Relaxed structures: Cmcm ScSi(010) on Fm-3m Al(100)

7 cells of ScSi(010) on 13 of Al(100), with [20-1] along [01-2]; the film is strained by +1.5% and −0.8% in the plane and −0.1% along its normal. The learned potential PET-MAD placed the film on the substrate, for up to three pairs of terminations. DFT then relaxed up to 6 Å on each side of the interface, with the rest of the substrate held and the rest of the film rigid, and the same atoms of each slab alone.

The interface (78 Al, 42 Sc and 42 Si atoms), relaxed in r2SCAN+rVV10:
162
Lattice="2.8127 8.4381 0 -11.2508 2.8127 0 0 0 38.4" pbc="T T F"
Al -4.221 1.403 6.79
Al -1.409 1.403 6.79
Al -9.847 4.216 6.79
Al -7.034 4.216 6.79
Al -4.221 4.216 6.79
Al -1.409 4.216 6.79
Al 1.404 4.216 6.79
Al -7.034 7.028 6.79
Al -4.221 7.028 6.79
Al -1.409 7.028 6.79
Al 1.404 7.028 6.79
Al -7.034 9.841 6.79
Al -4.221 9.841 6.79
Al -8.441 2.811 8.819
Al -5.628 2.811 8.819
Al -2.815 2.811 8.819
Al -0.002 2.811 8.819
Al -8.441 5.624 8.819
Al -5.628 5.624 8.819
Al -2.815 5.624 8.819
Al -0.002 5.624 8.819
Al -8.441 8.436 8.819
Al -5.628 8.436 8.819
Al -2.815 8.436 8.819
Al -0.003 8.436 8.819
Al 2.81 8.436 8.819
Al -4.219 1.406 10.833
Al -1.407 1.406 10.833
Al -9.845 4.219 10.833
Al -7.032 4.219 10.833
Al -4.219 4.219 10.833
Al -1.407 4.219 10.833
Al 1.406 4.219 10.833
Al -7.032 7.032 10.833
Al -4.219 7.032 10.833
Al -1.407 7.032 10.833
Al 1.406 7.032 10.833
Al -7.032 9.844 10.833
Al -4.219 9.844 10.833
Al -5.642 2.803 12.803
Al -2.801 2.786 12.799
Al 0.023 2.777 12.826
Al -8.449 5.618 12.842
Al -5.659 5.629 12.808
Al -2.814 5.627 12.812
Al 0.031 5.625 12.808
Al -8.428 8.448 12.843
Al 0.015 8.448 12.803
Al -5.649 8.475 12.828
Al -2.826 8.466 12.799
Al -8.451 2.823 12.861
Al -8.427 11.241 12.86
Al -1.375 4.141 14.749
Al -4.272 4.183 14.738
Al -1.355 7.074 14.74
Al -4.222 1.407 14.832
Al -4.251 7.117 14.752
Al -1.422 1.347 14.886
Al -7.081 4.227 14.869
Al -9.83 6.998 14.869
Al 1.454 7.028 14.871
Al -7.047 7.072 14.871
Al -4.207 9.907 14.893
Al -9.882 4.189 14.962
Al -6.997 9.877 14.968
Al -2.812 5.628 16.416
Al -0.095 5.585 16.659
Al -5.528 5.672 16.655
Al -2.881 2.899 16.751
Al -2.748 8.355 16.767
Al -0.128 2.793 16.918
Al -5.628 2.91 16.919
Al -8.438 5.624 16.89
Al -8.444 8.446 16.903
Al 0 8.352 16.922
Al -5.503 8.46 16.938
Al -8.387 2.848 17.31
Al 2.758 8.417 17.311
Sc -2.3 1.63 19.219
Sc -6.507 5.146 19.221
Sc -2.823 5.649 19.186
Sc 0.866 6.153 19.221
Sc -3.343 9.662 19.22
Sc -9.999 4.777 19.259
Sc -6.893 9.33 19.261
Si -4.426 3.395 19.707
Si -0.767 3.862 19.731
Si -8.447 7.055 19.729
Si -4.877 7.434 19.737
Si -1.217 7.9 19.707
Si -8.064 3.006 19.927
Si 2.423 8.29 19.927
Si -2.612 3.636 21.343
Si -3.03 7.66 21.345
Si -6.198 3.221 21.397
Si 1.005 4.047 21.351
Si -6.649 7.25 21.354
Si 0.556 8.074 21.398
Si -9.852 2.835 21.471
Sc -4.227 1.429 21.926
Sc -4.624 5.445 21.923
Sc -1.018 5.851 21.923
Sc -0.608 1.86 21.964
Sc -8.231 5.052 21.96
Sc -8.663 9.057 21.961
Sc -5.035 9.436 21.965
Sc -9.853 2.836 24.146
Sc -6.237 3.237 24.146
Sc -2.621 3.639 24.146
Sc 0.996 4.041 24.146
Sc -6.639 7.255 24.146
Sc -3.022 7.657 24.146
Sc 0.594 8.059 24.146
Si -4.228 1.429 24.717
Si -0.611 1.831 24.717
Si -8.246 5.045 24.717
Si -4.63 5.447 24.717
Si -1.013 5.849 24.717
Si -8.648 9.064 24.717
Si -5.031 9.465 24.717
Si -2.42 1.63 26.318
Si -10.054 4.844 26.318
Si -6.438 5.246 26.318
Si -2.821 5.648 26.318
Si 0.795 6.05 26.318
Si -6.84 9.264 26.318
Si -3.223 9.666 26.318
Sc -8.045 3.036 26.889
Sc -4.429 3.438 26.889
Sc -0.813 3.84 26.889
Sc -8.447 7.054 26.889
Sc -4.831 7.456 26.889
Sc -1.214 7.858 26.889
Sc 2.402 8.26 26.889
Sc -2.425 1.63 29.05
Sc -10.06 4.845 29.05
Sc -6.443 5.246 29.05
Sc -2.827 5.648 29.05
Sc 0.789 6.05 29.05
Sc -6.845 9.264 29.05
Sc -3.229 9.666 29.05
Si -8.051 3.037 29.639
Si -4.435 3.439 29.639
Si -0.818 3.841 29.639
Si -8.453 7.055 29.639
Si -4.837 7.457 29.639
Si -1.22 7.859 29.639
Si 2.396 8.261 29.639
Si -9.859 2.838 31.237
Si -6.242 3.24 31.237
Si -2.626 3.641 31.237
Si 0.99 4.043 31.237
Si -6.644 7.258 31.237
Si -3.028 7.66 31.237
Si 0.589 8.061 31.237
Sc -4.234 1.433 31.669
Sc -0.618 1.835 31.669
Sc -8.252 5.049 31.669
Sc -4.636 5.451 31.669
Sc -1.02 5.853 31.669
Sc -8.654 9.067 31.669
Sc -5.038 9.469 31.669

The strained slab of Cmcm ScSi(010) alone (42 Sc and 42 Si atoms), relaxed in r2SCAN+rVV10:
84
Lattice="2.8127 8.4381 0 -11.2508 2.8127 0 0 0 25.6" pbc="T T F"
Sc -2.422 1.633 6.626
Sc -10.056 4.847 6.626
Sc -6.44 5.249 6.626
Sc -2.824 5.651 6.626
Sc 0.793 6.053 6.626
Sc -6.842 9.267 6.626
Sc -3.225 9.669 6.626
Si -8.047 3.039 7.016
Si -4.431 3.441 7.016
Si -0.815 3.843 7.016
Si -8.449 7.057 7.016
Si -4.833 7.459 7.016
Si -1.216 7.861 7.016
Si 2.4 8.263 7.016
Si -9.855 2.838 8.663
Si -6.239 3.24 8.663
Si -2.623 3.642 8.663
Si 0.994 4.044 8.663
Si -6.641 7.258 8.663
Si -3.024 7.66 8.663
Si 0.592 8.062 8.663
Sc -4.23 1.432 9.231
Sc -0.613 1.834 9.231
Sc -8.248 5.048 9.231
Sc -4.632 5.45 9.231
Sc -1.015 5.852 9.231
Sc -8.65 9.066 9.231
Sc -5.033 9.468 9.231
Sc -9.854 2.838 11.43
Sc -6.237 3.24 11.43
Sc -2.621 3.641 11.43
Sc 0.995 4.043 11.43
Sc -6.639 7.258 11.43
Sc -3.023 7.66 11.43
Sc 0.593 8.061 11.43
Si -4.228 1.431 12.001
Si -0.612 1.833 12.001
Si -8.246 5.048 12.001
Si -4.63 5.45 12.001
Si -1.014 5.851 12.001
Si -8.648 9.066 12.001
Si -5.032 9.468 12.001
Si -2.42 1.632 13.601
Si -10.055 4.846 13.601
Si -6.438 5.248 13.601
Si -2.822 5.65 13.601
Si 0.794 6.052 13.601
Si -6.84 9.266 13.601
Si -3.224 9.668 13.601
Sc -8.046 3.038 14.173
Sc -4.429 3.44 14.173
Sc -0.813 3.842 14.173
Sc -8.447 7.057 14.173
Sc -4.831 7.458 14.173
Sc -1.215 7.86 14.173
Sc 2.401 8.262 14.173
Sc -2.426 1.632 16.334
Sc -10.06 4.847 16.334
Sc -6.444 5.248 16.334
Sc -2.828 5.65 16.334
Sc 0.789 6.052 16.334
Sc -6.846 9.267 16.334
Sc -3.229 9.668 16.334
Si -8.052 3.039 16.922
Si -4.435 3.441 16.922
Si -0.819 3.843 16.922
Si -8.453 7.058 16.922
Si -4.837 7.459 16.922
Si -1.221 7.861 16.922
Si 2.396 8.263 16.922
Si -9.859 2.84 18.52
Si -6.243 3.242 18.52
Si -2.626 3.644 18.52
Si 0.99 4.045 18.52
Si -6.645 7.26 18.52
Si -3.028 7.662 18.52
Si 0.588 8.064 18.52
Sc -4.235 1.435 18.953
Sc -0.619 1.837 18.953
Sc -8.253 5.052 18.953
Sc -4.637 5.453 18.953
Sc -1.02 5.855 18.953
Sc -8.655 9.07 18.953
Sc -5.038 9.471 18.953
